Relaxed structures from a DFT study of these cases:
- solid Al(C9H11F6N2O)(Me)2 (C9H11F6N2O has SMILES CN(C)CCN=C(C=C([O-])C(F)(F)F)C(F)(F)F); molecular crystal, 4 formula units per primitive cell, hypothetical packing copied from the In analogue, an ordered model of a disordered crystal
- gaseous Al(C9H11F6N2O)(Me)2 (C9H11F6N2O has SMILES CN(C)CCN=C(C=C([O-])C(F)(F)F)C(F)(F)F); 4 formula units per primitive cell, hypothetical packing copied from the In analogue, an ordered model of a disordered crystal

They can include metastable forms, forms that only their symmetry keeps from distorting, and reference structures, such as a clean host or a free molecule. Many lattices were held, and may come from another functional.

The crystal (AlC11H17N2OF6), relaxed in rev-vdW-DF2 with the lattice free:
{"group": "P2_1/c", "cell": {"a": 10.37, "b": 10.44, "c": 16.081, "beta": 122.02}, "sites": [["Al", "4e", 0.1367, 0.5952, 0.3955], ["C", "4e", 0.0052, 0.1338, 0.6678], ["C", "4e", 0.0259, 0.2195, 0.5371], ["C", "4e", 0.0656, 0.0208, 0.1449], ["C", "4e", 0.1946, 0.6613, 0.3033], ["C", "4e", 0.222, 0.659, 0.9937], ["C", "4e", 0.3053, 0.7497, 0.5795], ["C", "4e", 0.3109, 0.1424, 0.9828], ["C", "4e", 0.3234, 0.2171, 0.46], ["C", "4e", 0.3785, 0.5268, 0.6045], ["C", "4e", 0.3855, 0.102, 0.0795], ["C", "4e", 0.4807, 0.5571, 0.715], ["F", "4e", 0.1856, 0.1572, 0.4209], ["F", "4e", 0.3638, 0.207, 0.3922], ["F", "4e", 0.4001, 0.1348, 0.7657], ["F", "4e", 0.4039, 0.6162, 0.7514], ["F", "4e", 0.426, 0.148, 0.54], ["F", "4e", 0.4567, 0.5503, 0.2299], ["H", "4e", 0.0182, 0.7118, 0.5238], ["H", "4e", 0.0334, 0.1237, 0.5104], ["H", "4e", 0.0381, 0.0404, 0.652], ["H", "4e", 0.0708, 0.617, 0.8054], ["H", "4e", 0.0778, 0.5782, 0.6723], ["H", "4e", 0.0852, 0.0168, 0.0838], ["H", "4e", 0.0937, 0.6921, 0.233], ["H", "4e", 0.1083, 0.1826, 0.7252], ["H", "4e", 0.1404, 0.2497, 0.0947], ["H", "4e", 0.1611, 0.0765, 0.2041], ["H", "4e", 0.2106, 0.5641, 0.02], ["H", "4e", 0.2499, 0.5842, 0.2862], ["H", "4e", 0.2543, 0.7474, 0.1246], ["H", "4e", 0.2741, 0.7432, 0.3304], ["H", "4e", 0.2852, 0.6457, 0.9567], ["H", "4e", 0.424, 0.7196, 0.1259], ["H", "4e", 0.456, 0.1696, 0.1374], ["N", "4e", 0.072, 0.7138, 0.9216], ["N", "4e", 0.2956, 0.6185, 0.5422], ["O", "4e", 0.2273, 0.0745, 0.9068]]}

A free molecule (1 Al, 11 C, 6 F, 17 H, 2 N and 1 O atoms), relaxed in rev-vdW-DF2:
38
pbc="F F F"
H -2.386 0.282 -2.957
H -1.425 -2.377 0.996
H -0.116 -2.771 -0.128
H 3.05 -1.24 2.605
H 1.846 -0.012 3.127
H 3.099 0.424 1.932
H 2.813 -2.283 0.386
H 3.096 -0.617 -0.221
H 1.69 -1.532 -0.799
H 0.982 -2.682 1.981
H 0.029 -1.274 2.531
H -0.987 2.323 2.283
H 0.621 1.928 2.896
H -0.693 0.748 3.016
H 2.64 1.665 -0.217
H 1.401 2.777 -0.817
H 1.671 1.238 -1.637
F -1.571 3.876 -2.317
F -3.483 3.335 -1.381
F -2.964 2.539 -3.363
F -0.717 -2.796 -2.314
F -2.565 -2.871 -1.111
F -2.572 -1.935 -3.084
O -1.213 1.957 -0.342
C -1.874 0.401 -2.008
C -1.781 1.669 -1.443
C -1.443 -0.746 -1.309
N -0.755 -0.736 -0.178
C -2.455 2.859 -2.138
C -1.835 -2.086 -1.957
C -0.494 -1.992 0.55
C 2.435 -0.38 2.278
C 2.326 -1.339 0.074
C 0.52 -1.728 1.658
C -0.245 1.511 2.354
C 1.621 1.711 -0.638
N 1.532 -0.77 1.181
Al 0.203 0.924 0.511

A free molecule (1 Al, 11 C, 6 F, 17 H, 2 N and 1 O atoms), relaxed in rev-vdW-DF2:
38
pbc="F F F"
H -2.365 0.346 -2.97
H -1.503 -2.335 0.981
H -0.187 -2.762 -0.123
H 1.802 -0.044 3.149
H 3.091 0.334 1.973
H 2.971 -1.319 2.663
H 2.743 -2.373 0.45
H 3.089 -0.723 -0.17
H 1.665 -1.601 -0.764
H 0.871 -2.698 2.012
H -0.046 -1.256 2.532
H -0.623 0.802 3.031
H -0.936 2.359 2.266
H 0.686 1.978 2.851
H 1.481 2.701 -0.877
H 1.71 1.128 -1.646
H 2.682 1.572 -0.234
F -1.471 3.888 -2.403
F -3.352 3.474 -1.348
F -2.985 2.596 -3.329
F -2.584 -2.824 -1.16
F -2.566 -1.867 -3.123
F -0.723 -2.745 -2.341
O -1.165 1.995 -0.352
C -1.855 0.454 -2.02
C -1.743 1.718 -1.451
C -1.447 -0.703 -1.324
N -0.775 -0.711 -0.183
C -2.395 2.923 -2.144
C -1.842 -2.033 -1.989
C -0.556 -1.973 0.549
C 2.392 -0.442 2.315
C 2.292 -1.418 0.119
C 0.446 -1.732 1.672
C -0.193 1.548 2.34
C 1.667 1.635 -0.663
N 1.496 -0.812 1.206
Al 0.225 0.922 0.502
